Relaxed point defects in YZnAsO (P63mc)

Each is one defect in a periodic cell, named by the atoms that it adds and removes. Nearby atoms may have rearranged, and its site needn't be the most stable one. Unless it was free, the lattice is the bulk crystal's, which may come from another functional.

One interstitial As atom (As15O14Y14Zn14, charge +2, atomic moments summing to 0.6 μB), loosely relaxed in r2SCAN+rVV10:
57
Lattice="1.9615 10.1924 0 -7.8461 6.7949 0 -1.9615 3.3975 10.5018" pbc="T T T"
Zn -1.976 3.4 0.077
Zn -3.925 6.83 0.079
Zn 0.021 6.769 0.069
Zn -5.87 10.206 0.074
Zn -1.983 10.154 0.073
Zn -3.897 13.603 0.07
Zn -5.904 16.99 0.109
As 0.018 2.28 0.776
As -5.875 5.68 0.78
As -1.969 5.679 0.778
As -0.015 9.033 0.781
As -1.957 12.421 0.771
As -5.849 12.46 0.782
As -3.931 9.064 0.868
Y -3.921 4.479 2.726
Y -0.032 4.559 2.746
Y 0.042 11.358 2.74
Y -5.875 14.724 2.727
Y -5.855 7.938 2.848
Y -1.979 7.946 2.862
Y -3.926 11.295 2.856
O 0.026 6.813 3.245
O -5.888 16.983 3.249
O -1.967 3.403 3.286
O -3.926 6.66 3.32
O -6.017 10.256 3.323
O -1.839 10.264 3.337
O -3.923 13.599 3.253
As -3.929 9.076 5.236
Zn -7.686 13.574 5.192
Zn -3.93 13.718 5.197
Zn -5.998 16.912 5.192
Zn -1.963 3.408 5.255
Zn -3.926 6.489 5.292
Zn -6.169 10.292 5.31
Zn -1.693 10.316 5.31
As -1.867 7.838 6.009
As -5.981 7.867 6.039
As -3.959 11.425 6.032
As -7.972 11.436 6.14
As -5.851 14.743 6.102
As 0.123 11.407 6.174
As -1.964 14.573 6.191
Y -5.936 12.472 8.137
Y -7.808 15.879 8.148
Y -1.991 5.654 8.21
Y -7.851 9.094 8.203
Y -3.929 9.064 8.227
Y -1.948 12.434 8.201
Y -3.922 15.811 8.162
O -1.965 3.402 8.615
O -3.938 6.819 8.56
O -5.871 10.22 8.569
O -1.964 10.157 8.552
O -3.954 13.53 8.577
O -7.853 13.624 8.579
O -5.838 17.004 8.573

One interstitial As atom (As15O14Y14Zn14, charge -2, atomic moments summing to 0.6 μB), loosely relaxed in r2SCAN+rVV10:
57
Lattice="1.9615 10.1924 0 -7.8461 6.7949 0 -1.9615 3.3975 10.5018" pbc="T T T"
Zn -1.907 3.407 0.028
Zn -3.882 6.771 0.016
Zn 0 6.774 0.014
Zn -5.819 10.212 0.039
Zn -1.868 10.302 0.007
Zn -7.733 6.793 0.08
As -3.781 9.087 0.58
As 0.056 9.069 0.586
As 0.064 2.272 0.704
As -5.847 12.503 0.704
As -5.806 5.648 0.793
As -1.913 5.647 0.78
As -1.925 12.53 0.776
Y -3.948 11.631 2.734
Y -1.582 7.927 2.837
Y 0.008 4.268 2.856
Y -3.875 4.632 2.872
Y -5.043 8.347 2.94
Y -0.316 11.159 2.88
Y -6.028 14.849 2.877
O -2.068 3.395 3.313
O 0.122 6.457 3.291
As -7.48 7.581 3.251
O -2.392 10.168 3.305
O -5.687 10.447 3.346
O -3.888 13.741 3.344
O -3.552 6.803 3.388
O 0.034 9.094 3.577
Zn -1.94 3.326 5.291
Zn -2.043 10.118 5.278
Zn -7.797 13.512 5.264
Zn -3.881 13.634 5.33
Zn -3.814 6.78 5.396
Zn -5.818 10.26 5.365
Zn -5.963 16.971 5.469
As -5.816 7.948 6.021
As -3.868 4.524 6.077
As -1.871 7.902 6.128
As -7.844 11.265 6.07
As -0.1 11.308 6.122
As -3.885 11.385 6.145
As -5.872 14.692 6.083
Y -3.887 15.863 8.024
Y -1.923 5.661 8.103
Y -3.888 9.046 8.087
Y -7.821 9.071 8.079
Y -5.847 12.461 8.08
Y -1.925 12.465 8.108
Y -7.833 15.845 8.089
O -3.902 6.783 8.53
O -5.848 10.161 8.515
O -1.954 10.154 8.532
O -7.805 13.579 8.528
O -3.874 13.669 8.522
O -5.828 16.986 8.477
O -1.886 3.41 8.553
Zn -5.844 17.028 10.47

One interstitial Y atom (As14O14Y15Zn14, charge +3), loosely relaxed in r2SCAN+rVV10:
57
Lattice="1.9615 10.1924 0 -7.8461 6.7949 0 -1.9615 3.3975 10.5018" pbc="T T T"
Zn -1.976 3.345 0.081
Zn 0.001 6.797 0.083
Zn -2.008 10.215 0.084
Zn -3.88 13.626 0.083
Zn -3.741 6.709 0.281
Zn 1.799 10.098 0.288
Zn -5.889 10.405 0.274
As 0.01 2.272 0.849
As -1.965 12.454 0.85
As -1.857 5.572 0.878
As -5.867 5.676 0.863
As -0.111 9.017 0.881
As -3.932 9.061 0.873
As -5.865 12.592 0.893
Y -3.911 4.504 2.892
Y -1.955 7.918 2.916
Y -3.916 11.339 2.889
Y -0.017 11.343 2.882
Y -5.901 14.734 2.932
Y 0.005 4.54 2.961
Y -5.87 7.944 2.957
O -1.97 10.195 3.337
O -5.892 17.019 3.343
O -1.951 3.39 3.392
O -3.91 6.776 3.35
O -0.011 6.792 3.4
O -5.887 10.212 3.384
O -3.934 13.604 3.359
Zn -3.896 6.748 5.319
Zn -1.963 10.189 5.297
Zn -3.968 13.586 5.322
Zn -5.885 17.031 5.314
Zn -1.949 3.383 5.382
Zn -5.88 10.216 5.38
Zn -7.868 13.573 5.388
As -3.962 4.488 6.088
As -5.841 7.918 6.063
As -1.986 7.973 6.097
As -3.876 11.321 6.084
As -0.041 11.29 6.101
As -5.91 14.777 6.075
As -7.853 11.319 6.174
Y -7.862 8.766 7.832
Y -5.622 12.59 7.829
Y -2.228 5.821 7.852
Y -3.936 15.855 8.125
Y -3.968 9.136 8.184
Y -1.885 12.46 8.184
Y -7.891 15.793 8.18
O -4.011 6.871 8.582
O -1.966 10.195 8.602
O -3.832 13.62 8.586
O -5.912 16.895 8.582
O -1.837 3.458 8.703
O -5.983 10.292 8.695
O -7.839 13.465 8.698
Y -7.848 11.33 9.516

One interstitial Y atom (As14O14Y15Zn14, charge +2, atomic moments summing to 0.8 μB), loosely relaxed in r2SCAN+rVV10:
57
Lattice="1.9615 10.1924 0 -7.8461 6.7949 0 -1.9615 3.3975 10.5018" pbc="T T T"
Zn -1.972 3.353 0.078
Zn 0.007 6.794 0.079
Zn -1.992 10.211 0.087
Zn -3.875 13.6 0.087
Zn -3.74 6.69 0.268
Zn 1.811 10.115 0.28
Zn -5.911 10.408 0.263
As -3.934 9.06 0.845
As 0.004 2.279 0.872
As -1.852 5.576 0.886
As -5.868 5.661 0.862
As -0.094 9.017 0.888
As -1.952 12.447 0.861
As -5.862 12.588 0.91
Y -3.911 4.503 2.882
Y -5.874 7.943 2.945
Y -1.956 7.921 2.901
Y -3.913 11.338 2.886
Y -0.012 11.341 2.885
Y -5.894 14.73 2.931
Y 0.007 4.537 2.956
O -3.913 6.782 3.342
O -1.972 10.195 3.344
O -5.888 17.016 3.339
O -1.951 3.392 3.389
O -0.013 6.791 3.4
O -5.881 10.21 3.383
O -3.926 13.598 3.356
Zn -3.899 6.755 5.317
Zn -1.966 10.202 5.314
Zn -3.965 13.58 5.331
Zn -5.883 17.026 5.318
Zn -1.947 3.387 5.382
Zn -5.879 10.222 5.383
Zn -7.865 13.571 5.39
As -5.844 7.92 6.05
As -3.959 4.497 6.074
As -1.987 7.972 6.08
As -3.882 11.326 6.09
As -0.029 11.297 6.094
As -5.905 14.771 6.063
As -7.854 11.32 6.175
Y -2.216 5.83 7.871
Y -7.832 8.786 7.883
Y -5.674 12.568 7.918
Y -3.931 15.85 8.116
Y -3.976 9.15 8.153
Y -1.884 12.472 8.179
Y -7.885 15.792 8.158
O -4.018 6.861 8.585
O -1.959 10.205 8.605
O -3.826 13.626 8.595
O -5.906 16.891 8.587
O -1.871 3.466 8.687
O -5.972 10.212 8.693
O -7.914 13.518 8.686
Y -7.844 11.334 9.511

One interstitial Zn atom (As14O14Y14Zn15, charge +2), relaxed in r2SCAN+rVV10:
57
Lattice="1.9615 10.1924 0 -7.8461 6.7949 0 -1.9615 3.3975 10.5018" pbc="T T T"
Zn -2.022 3.401 0.007
Zn 0.004 6.796 0.049
Zn -1.933 10.245 0.011
Zn -3.905 13.549 0.011
Zn -3.726 6.705 0.068
Zn 1.773 10.094 0.067
Zn -5.9 10.407 0.058
Zn -5.885 7.929 0.157
As -0.03 2.284 0.823
As -5.874 5.638 0.827
As -3.894 9.075 0.82
As -1.959 12.464 0.842
As -1.872 5.597 0.877
As -0.093 9.019 0.889
As -5.868 12.556 0.891
Y -3.881 4.52 2.893
Y 0.03 4.542 2.925
Y -1.96 7.901 2.927
Y -0.022 11.302 2.898
Y -3.928 11.364 2.892
Y -5.904 14.738 2.93
Y -5.881 7.93 3.131
O -1.927 3.377 3.326
O -2.005 10.183 3.322
O -3.915 13.636 3.325
O -3.93 6.79 3.361
O -0.003 6.792 3.372
O -5.877 10.193 3.366
O -5.887 17.003 3.361
Zn -1.949 3.384 5.324
Zn -1.984 10.192 5.319
Zn -3.918 13.604 5.32
Zn -3.91 6.773 5.371
Zn -5.882 10.214 5.381
Zn -7.847 13.588 5.369
Zn -5.907 16.987 5.374
As -3.916 4.515 6.063
As -5.889 7.932 6.082
As -1.968 7.94 6.068
As -7.86 11.323 6.092
As -3.924 11.346 6.063
As -0.027 11.324 6.058
As -5.884 14.724 6.068
Y -1.994 5.678 8.042
Y -7.862 9.044 8.05
Y -5.871 12.477 8.043
Y -3.911 9.071 8.066
Y -1.975 12.449 8.058
Y -7.859 15.874 8.054
Y -3.929 15.851 8.058
O -3.931 6.804 8.541
O -3.921 13.597 8.546
O -5.885 16.988 8.548
O -1.973 3.392 8.585
O -5.871 10.191 8.584
O -1.963 10.198 8.568
O -7.851 13.615 8.578

O in place of one As atom (As13O15Y14Zn14, charge +1), relaxed in r2SCAN+rVV10:
56
Lattice="1.9615 10.1924 0 -7.8461 6.7949 0 -1.9615 3.3975 10.5018" pbc="T T T"
Zn -0.007 0.256 0.078
Zn -1.751 3.28 0.077
Zn -3.884 6.706 0.124
Zn 0.055 6.889 0.12
Zn -6.108 10.049 0.077
Zn -2.054 10.193 0.122
Zn -3.932 13.577 0.136
As -1.857 5.591 0.823
As -5.957 5.722 0.835
As -4.032 9.011 0.83
As 0.022 9.188 0.833
As -5.917 12.354 0.837
As -1.867 12.481 0.84
Y -3.895 4.502 2.86
Y -1.96 7.929 2.866
Y -3.955 11.313 2.857
Y -5.874 14.762 2.855
Y 0.01 4.639 2.981
Y -5.789 7.862 2.988
Y -0.096 11.276 2.982
O -1.848 3.34 3.278
O -5.998 10.12 3.281
O -3.93 13.592 3.297
O -5.889 17.123 3.281
O -3.866 6.749 3.363
O 0.009 6.864 3.362
O -2.03 10.171 3.361
Zn -1.93 3.383 5.318
Zn -5.905 10.169 5.318
Zn -3.936 13.583 5.312
Zn -5.897 17.02 5.319
Zn -3.898 6.758 5.39
Zn -2.011 10.193 5.385
Zn -7.838 13.634 5.389
As -3.918 4.486 6.047
As -5.881 7.917 6.069
As -1.972 7.94 6.098
As -7.841 11.339 6.062
As -3.968 11.329 6.061
As -0.023 11.321 6.064
As -5.869 14.762 6.053
Y -1.974 5.661 8.097
Y -7.863 9.058 8.127
Y -3.923 9.058 8.124
Y -5.904 12.455 8.119
Y -1.969 12.477 8.12
Y -7.855 15.849 8.13
Y -3.929 15.861 8.123
O -1.96 3.381 8.578
O -3.943 6.799 8.579
O -5.882 10.174 8.616
O -1.956 10.229 8.614
O -7.83 13.599 8.578
O -3.951 13.593 8.613
O -5.888 16.991 8.628
O -1.967 5.661 10.436

O in place of one Y atom (As14O15Y13Zn14, charge -1), loosely relaxed in r2SCAN+rVV10:
56
Lattice="1.9615 10.1924 0 -7.8461 6.7949 0 -1.9615 3.3975 10.5018" pbc="T T T"
Zn -3.936 6.803 0.012
Zn -1.883 3.395 0.097
Zn -0.019 6.726 0.133
Zn -5.821 10.231 0.088
Zn -1.905 10.196 0.084
As -5.864 5.666 0.806
As 0.051 9.027 0.82
As -1.919 12.476 0.836
As 0.082 2.274 0.862
As -1.992 5.643 0.903
As -3.881 9.083 0.871
As -5.839 12.489 0.859
Y 0.039 11.347 2.676
Y -1.938 7.946 2.825
Y -3.903 11.345 2.845
Y -5.865 14.746 2.838
Y 0.017 4.528 2.867
Y -3.921 4.559 2.855
Y -5.872 7.947 2.86
O -1.936 3.357 3.342
O -3.916 6.848 3.281
O 0.002 6.806 3.277
O -1.883 10.241 3.285
O -3.909 13.605 3.267
O -5.891 17.019 3.318
O -5.865 10.213 3.352
Zn -1.95 3.52 5.33
Zn -0.055 6.764 5.259
Zn -3.97 6.9 5.268
Zn -1.913 10.268 5.26
Zn -3.937 13.614 5.258
Zn -5.835 16.974 5.314
Zn -5.903 10.19 5.358
As -3.938 4.599 5.944
As -1.936 7.994 5.997
As -3.879 11.357 5.989
As 0.119 11.422 5.974
As -5.91 14.694 5.972
As -5.901 7.939 6.119
As -7.808 11.343 6.129
O 0.051 11.32 7.751
Y -1.962 5.726 8.104
Y -3.947 9.076 8.129
Y -3.812 15.772 8.142
Y -1.917 12.376 8.19
Y -5.841 12.536 8.152
Y -7.833 15.876 8.191
O -3.878 6.831 8.605
O -7.843 13.584 8.609
O -3.88 13.57 8.59
O -2.529 3.784 8.68
O -2.072 10.064 8.663
O -5.436 10.51 8.663
O -5.789 16.264 8.685
Zn -9.725 10.189 10.457
Zn -5.826 17.044 10.451

O in place of one Y atom (As14O15Y13Zn14, charge -3), loosely relaxed in r2SCAN+rVV10:
56
Lattice="1.9615 10.1924 0 -7.8461 6.7949 0 -1.9615 3.3975 10.5018" pbc="T T T"
Zn -3.948 6.815 0.013
Zn -1.911 3.403 0.086
Zn -0.048 6.74 0.133
Zn -5.85 10.233 0.082
Zn -1.939 10.201 0.081
As -5.876 5.671 0.794
As 0.031 9.037 0.821
As 0.06 2.289 0.884
As -2.003 5.645 0.918
As -3.904 9.087 0.877
As -5.864 12.487 0.871
As -1.923 12.473 0.853
Y 0.036 11.34 2.704
Y -1.93 7.94 2.836
Y -5.856 14.743 2.842
Y -3.901 4.547 2.867
Y 0.034 4.533 2.892
Y -5.856 7.943 2.873
Y -3.897 11.335 2.852
O -1.931 3.362 3.341
O -3.911 6.842 3.305
O 0.01 6.816 3.285
O -1.9 10.221 3.281
O -3.908 13.601 3.265
O -5.879 17.018 3.309
O -5.86 10.2 3.365
Zn -3.931 6.872 5.316
Zn -1.871 10.24 5.275
Zn -7.838 13.564 5.287
Zn -3.902 13.592 5.271
Zn -5.798 16.982 5.329
Zn -1.894 3.485 5.355
Zn -5.877 10.182 5.398
As -3.918 4.568 5.939
As 0.103 11.398 5.931
As -1.926 7.978 6.005
As -3.867 11.34 5.978
As -5.874 14.715 5.958
As -5.884 7.938 6.135
As -7.802 11.359 6.12
O 0.049 11.33 7.745
Y -1.971 5.733 8.043
Y -3.958 9.088 8.073
Y -1.913 12.392 8.141
Y -5.858 12.538 8.099
Y -3.839 15.782 8.084
Y -7.843 15.905 8.146
O -3.892 6.837 8.596
O -7.853 13.595 8.602
O -3.9 13.577 8.587
O -2.549 3.807 8.687
O -2.088 10.075 8.66
O -5.44 10.516 8.658
O -5.8 16.264 8.697
Zn -9.76 10.214 10.475
Zn -5.851 17.026 10.476

O in place of one Y atom (As14O15Y13Zn14, charge -5), loosely relaxed in r2SCAN+rVV10:
56
Lattice="1.9615 10.1924 0 -7.8461 6.7949 0 -1.9615 3.3975 10.5018" pbc="T T T"
Zn 0.032 6.741 0.044
Zn -7.778 6.822 0.017
Zn -3.931 6.835 0.007
Zn -1.947 3.386 0.124
Zn -1.884 10.235 0.081
Zn -5.859 10.285 0.058
As -3.9 9.116 0.817
As -1.997 12.515 0.833
As 0.061 2.32 0.897
As -5.833 5.719 0.877
As -1.969 5.673 0.859
As 0.047 9.032 0.853
As -5.842 12.494 0.94
Y -3.883 4.546 2.833
Y -1.941 7.937 2.788
Y -3.912 11.35 2.816
Y 0.004 11.35 2.796
Y -5.847 14.742 2.838
Y 0.044 4.552 2.867
Y -5.87 7.951 2.863
O -1.996 10.175 3.211
O -1.916 3.445 3.312
O -0.017 6.816 3.273
O -3.909 6.851 3.261
O -3.881 13.61 3.261
O -5.843 17.012 3.299
O -5.864 10.188 3.364
Zn -1.985 10.179 5.205
Zn -1.891 3.415 5.343
Zn -3.957 6.836 5.268
Zn -7.853 13.531 5.271
Zn -3.876 13.588 5.265
Zn -5.864 16.988 5.337
Zn -5.878 10.175 5.398
As -0.032 11.31 5.809
As -3.893 4.557 5.93
As -5.876 14.687 5.905
As -1.957 7.94 5.96
As -3.888 11.347 5.986
As -5.905 7.908 6.108
As -7.819 11.331 6.124
Y -1.936 5.787 8.043
Y -7.813 16.027 8.001
Y -4.007 9.075 8.053
Y -5.81 12.577 8.121
Y -3.774 15.715 8.121
Y -1.587 12.272 8.175
O -3.879 6.838 8.608
O -2.135 9.978 8.572
O -5.495 10.512 8.63
O -3.825 13.534 8.585
O -7.841 13.653 8.578
O -2.446 3.865 8.709
O -5.742 16.139 8.665
O -7.732 18.008 8.899
Zn -6.23 17.342 10.131

O in place of one Y atom (As14O15Y13Zn14, charge -2, atomic moments summing to 0.7 μB), loosely relaxed in r2SCAN+rVV10:
56
Lattice="1.9615 10.1924 0 -7.8461 6.7949 0 -1.9615 3.3975 10.5018" pbc="T T T"
Zn -3.948 6.812 0.015
Zn -1.903 3.402 0.092
Zn -0.036 6.73 0.138
Zn -5.843 10.232 0.089
Zn -1.927 10.201 0.087
As -5.868 5.669 0.802
As 0.041 9.031 0.816
As -1.922 12.475 0.839
As 0.069 2.279 0.869
As -2 5.645 0.906
As -3.894 9.087 0.87
As -5.849 12.489 0.861
Y 0.038 11.342 2.676
Y -1.929 7.941 2.82
Y -3.897 11.34 2.843
Y -5.854 14.743 2.835
Y -3.907 4.548 2.854
Y 0.034 4.53 2.868
Y -5.86 7.941 2.859
O -1.929 3.358 3.339
O -3.908 6.843 3.284
O 0.009 6.809 3.279
O -1.89 10.231 3.28
O -3.906 13.602 3.268
O -5.886 17.018 3.313
O -5.859 10.204 3.365
Zn -1.933 3.51 5.334
Zn -0.034 6.762 5.268
Zn -3.951 6.89 5.279
Zn -1.894 10.258 5.263
Zn -3.926 13.607 5.264
Zn -5.818 16.977 5.32
Zn -5.891 10.188 5.386
As -3.929 4.59 5.946
As -1.929 7.99 6.004
As -3.868 11.351 5.988
As 0.116 11.414 5.955
As -5.899 14.701 5.969
As -5.89 7.937 6.13
As -7.81 11.346 6.131
O 0.042 11.319 7.744
Y -1.968 5.729 8.083
Y -3.95 9.081 8.111
Y -5.846 12.537 8.135
Y -3.823 15.777 8.125
Y -1.916 12.383 8.179
Y -7.838 15.887 8.185
O -3.884 6.835 8.601
O -7.847 13.587 8.608
O -3.888 13.574 8.591
O -2.531 3.79 8.683
O -2.08 10.069 8.666
O -5.441 10.51 8.661
O -5.793 16.276 8.686
Zn -9.742 10.197 10.47
Zn -5.837 17.041 10.463

O in place of one Y atom (As14O15Y13Zn14, charge -4, atomic moments summing to 0.7 μB), loosely relaxed in r2SCAN+rVV10:
56
Lattice="1.9615 10.1924 0 -7.8461 6.7949 0 -1.9615 3.3975 10.5018" pbc="T T T"
Zn -3.96 6.814 0.009
Zn -1.905 3.404 0.089
Zn -0.031 6.752 0.074
Zn -1.906 10.198 0.068
Zn -5.868 10.253 0.071
As -5.884 5.667 0.785
As 0.041 9.032 0.839
As 0.058 2.295 0.905
As -1.99 5.655 0.89
As -3.903 9.099 0.851
As -5.868 12.5 0.87
As -1.903 12.469 0.87
Y -3.902 4.548 2.842
Y -1.933 7.936 2.814
Y -3.905 11.336 2.849
Y 0.035 11.344 2.794
Y -5.852 14.738 2.839
Y 0.032 4.535 2.875
Y -5.862 7.939 2.865
O -1.926 3.416 3.332
O -3.911 6.836 3.268
O 0.001 6.805 3.275
O -1.942 10.196 3.265
O -3.901 13.602 3.264
O -5.851 17.001 3.307
O -5.868 10.198 3.37
Zn -3.942 6.862 5.274
Zn -1.938 10.213 5.269
Zn -7.851 13.531 5.276
Zn -3.898 13.592 5.271
Zn -5.827 16.983 5.338
Zn -1.894 3.438 5.355
Zn -5.895 10.177 5.402
As -3.906 4.56 5.91
As 0.034 11.347 5.904
As -5.883 14.7 5.931
As -1.94 7.958 5.982
As -3.893 11.344 5.97
As -5.893 7.923 6.11
As -7.825 11.328 6.135
Y -1.944 5.776 8.039
Y -4 9.094 8.059
Y -1.789 12.356 8.087
Y -5.859 12.563 8.112
Y -3.778 15.743 8.091
Y -7.798 16.04 8.079
O -7.708 18.19 8.279
O -3.883 6.855 8.59
O -2.132 10.045 8.609
O -5.478 10.522 8.649
O -7.85 13.619 8.599
O -3.878 13.555 8.578
O -2.625 3.908 8.714
O -5.733 16.178 8.707
Zn -5.845 17.027 10.445
Zn -9.765 10.212 10.451

O in place of one Zn atom (As14O15Y14Zn13, charge +2), relaxed in r2SCAN+rVV10:
56
Lattice="1.9615 10.1924 0 -7.8461 6.7949 0 -1.9615 3.3975 10.5018" pbc="T T T"
Zn -5.83 10.007 0.02
Zn -1.887 10.354 0.049
Zn -4.144 13.57 0.028
Zn -1.941 3.353 0.059
Zn -4.018 6.761 0.069
Zn 0.053 6.89 0.053
O -5.9 17.001 0.521
As 0.016 1.941 0.746
As -6.126 5.72 0.743
As 0.242 9.274 0.743
As -1.932 5.68 0.81
As -3.75 9.034 0.834
As -6.003 12.278 0.841
As -2.049 12.632 0.833
Y -3.929 11.32 2.866
Y -3.888 4.503 2.979
Y 0.003 4.575 2.991
Y -5.881 7.921 2.989
Y -2.006 7.901 2.978
Y -0.002 11.326 3.006
Y -5.888 14.708 2.987
O -1.93 3.396 3.339
O -3.948 6.766 3.338
O -0.023 6.837 3.346
O -5.9 10.167 3.314
O -1.956 10.181 3.311
O -3.937 13.6 3.315
O -5.877 16.979 3.37
Zn -5.869 10.186 5.33
Zn -1.977 10.183 5.33
Zn -3.941 13.56 5.333
Zn -1.945 3.392 5.376
Zn -3.948 6.778 5.365
Zn -7.863 13.616 5.375
Zn -5.873 16.979 5.383
As -3.946 4.517 6.022
As -7.825 11.338 6.022
As -0.014 11.304 6.028
As -5.89 7.94 6.079
As -1.999 7.927 6.063
As -3.926 11.314 6.059
As -5.887 14.713 6.07
Y -1.975 5.584 8.048
Y -7.925 9.089 8.062
Y -3.937 9.068 8.117
Y -5.857 12.449 8.082
Y -1.916 12.503 8.054
Y -7.885 15.82 8.077
Y -3.95 15.887 8.086
O -1.965 3.395 8.407
O -3.921 6.78 8.577
O -5.906 10.194 8.585
O -1.951 10.213 8.577
O -7.83 13.533 8.555
O -3.901 13.645 8.575
O -5.957 16.974 8.56

O in place of one Zn atom (As14O15Y14Zn13, charge -2), loosely relaxed in r2SCAN+rVV10:
56
Lattice="1.9615 10.1924 0 -7.8461 6.7949 0 -1.9615 3.3975 10.5018" pbc="T T T"
Zn -1.817 3.505 0.117
Zn -3.905 6.802 0.102
Zn -5.827 10.235 0.1
Zn -3.837 13.627 0.087
As 0.571 9.392 0.421
As 0.091 2.209 0.733
As -5.901 5.707 0.748
As -3.741 9.131 0.749
As -1.845 12.485 0.739
As -1.814 5.834 0.75
As -5.841 12.532 0.767
O -0.042 9.002 2.325
Y 0.023 4.461 2.721
Y -3.919 4.567 2.746
Y -5.833 7.936 2.711
Y 0.042 11.218 2.785
Y -3.921 11.392 2.818
Y -5.946 14.785 2.821
Y -1.868 7.956 2.931
O -1.948 3.447 3.267
O -3.927 6.795 3.279
O -5.863 10.192 3.286
O -2.076 10.311 3.337
O -3.865 13.624 3.302
O -5.723 17.063 3.324
O 0.035 6.591 3.355
Zn -1.954 3.415 5.255
Zn -3.94 6.83 5.277
Zn -5.93 10.179 5.29
Zn -1.98 10.209 5.322
Zn -7.826 13.499 5.328
Zn -3.895 13.616 5.299
Zn -5.824 17.005 5.307
As -3.906 4.575 6.039
As -1.94 7.918 6.022
As -3.976 11.336 6.034
As 0.022 11.327 5.989
As -5.885 14.73 6.022
As -5.872 7.952 6.121
As -7.864 11.276 6.174
Y -1.973 12.461 7.883
Y -3.928 9.077 8.094
Y -5.883 12.464 8.109
Y -7.834 15.849 8.067
Y -3.91 15.894 8.092
Y -1.977 5.572 8.235
Y -7.95 9.093 8.236
O -1.929 10.189 8.473
O -3.909 13.629 8.477
O -2.114 3.31 8.59
O -3.884 6.829 8.586
O -5.868 10.217 8.585
O -7.821 13.615 8.573
O -5.887 16.984 8.558
Zn -1.84 10.427 10.449
Zn -3.678 13.585 10.461

O in place of one Zn atom (As14O15Y14Zn13, charge -4), loosely relaxed in r2SCAN+rVV10:
56
Lattice="1.9615 10.1924 0 -7.8461 6.7949 0 -1.9615 3.3975 10.5018" pbc="T T T"
Zn -1.848 3.405 0.075
Zn -3.969 6.771 0.076
Zn 0.007 6.897 0.07
Zn -5.913 10.186 0.071
Zn -1.846 10.171 0.072
Zn -3.865 13.656 0.075
As 0.262 9.198 0.508
As 0.036 2.106 0.688
As -5.995 5.733 0.706
As -1.937 5.7 0.733
As -3.852 9.09 0.715
As -5.859 12.48 0.715
As -1.904 12.479 0.747
Y -0.021 4.39 2.692
Y -3.935 4.567 2.75
Y -5.764 7.942 2.699
Y -1.712 8.05 2.783
Y 0.049 11.086 2.812
Y -3.976 11.434 2.777
Y -6.052 14.882 2.802
O 0.027 6.511 3.241
O -1.978 3.419 3.261
O -3.881 6.798 3.267
O -5.863 10.192 3.262
O -2.177 10.341 3.269
O -3.904 13.643 3.291
O -5.617 17.14 3.328
O 0.018 9.055 3.539
Zn -7.822 13.571 5.218
Zn -1.942 3.405 5.253
Zn -3.893 6.834 5.26
Zn -5.866 10.2 5.277
Zn -1.95 10.193 5.253
Zn -3.905 13.614 5.287
Zn -5.832 17.01 5.299
As -3.908 4.568 6.027
As 0.016 11.336 6.036
As -1.931 7.929 6.06
As -5.843 7.959 6.102
As -7.822 11.32 6.057
As -3.917 11.349 6.061
As -5.873 14.731 6.06
Y -1.935 5.602 8.142
Y -7.9 9.122 8.147
Y -3.91 9.072 8.086
Y -5.852 12.48 8.091
Y -1.867 12.516 8.087
Y -7.835 15.866 8.085
Y -3.907 15.883 8.099
O -1.929 3.426 8.404
O -1.94 10.187 8.532
O -7.805 13.601 8.54
O -3.898 13.638 8.539
O -5.869 16.992 8.546
O -3.901 6.807 8.552
O -5.857 10.229 8.555

O in place of one Zn atom (As14O15Y14Zn13, charge +1, atomic moments summing to 0.6 μB), loosely relaxed in r2SCAN+rVV10:
56
Lattice="1.9615 10.1924 0 -7.8461 6.7949 0 -1.9615 3.3975 10.5018" pbc="T T T"
Zn 0.059 6.865 0.049
Zn -5.837 10.049 0.043
Zn -1.907 3.364 0.079
Zn -4.013 6.753 0.08
Zn -1.882 10.286 0.079
Zn -4.072 13.585 0.068
O -5.952 17.037 0.605
As -6.124 5.735 0.749
As 0.02 2.022 0.778
As -1.934 5.692 0.802
As -3.802 9.033 0.829
As 0.191 9.195 0.775
As -5.96 12.319 0.842
As -2.003 12.582 0.826
Y -3.915 4.504 2.93
Y 0.001 4.554 2.938
Y -5.882 7.918 2.939
Y -1.997 7.921 2.927
Y -3.931 11.315 2.855
Y -5.891 14.713 2.938
Y -0.002 11.325 2.973
O -1.951 3.407 3.328
O -3.938 6.768 3.318
O -0.024 6.819 3.318
O -5.896 10.167 3.32
O -1.963 10.192 3.319
O -3.938 13.591 3.322
O -5.882 16.983 3.385
Zn -3.946 6.788 5.339
Zn -5.874 10.182 5.331
Zn -1.979 10.184 5.334
Zn -7.858 13.601 5.337
Zn -3.944 13.565 5.337
Zn -1.962 3.395 5.358
Zn -5.877 16.977 5.385
As -3.95 4.53 6.024
As -7.837 11.328 6.013
As -0.017 11.312 6.029
As -5.892 7.933 6.084
As -1.986 7.919 6.054
As -3.928 11.318 6.062
As -5.894 14.709 6.072
Y -1.972 5.587 8.063
Y -7.935 9.091 8.079
Y -3.938 9.069 8.108
Y -5.856 12.448 8.095
Y -1.912 12.496 8.066
Y -7.867 15.822 8.083
Y -3.945 15.879 8.108
O -1.974 3.403 8.421
O -3.918 6.79 8.586
O -5.907 10.193 8.587
O -1.944 10.199 8.571
O -7.83 13.538 8.566
O -3.897 13.629 8.59
O -5.942 16.978 8.585
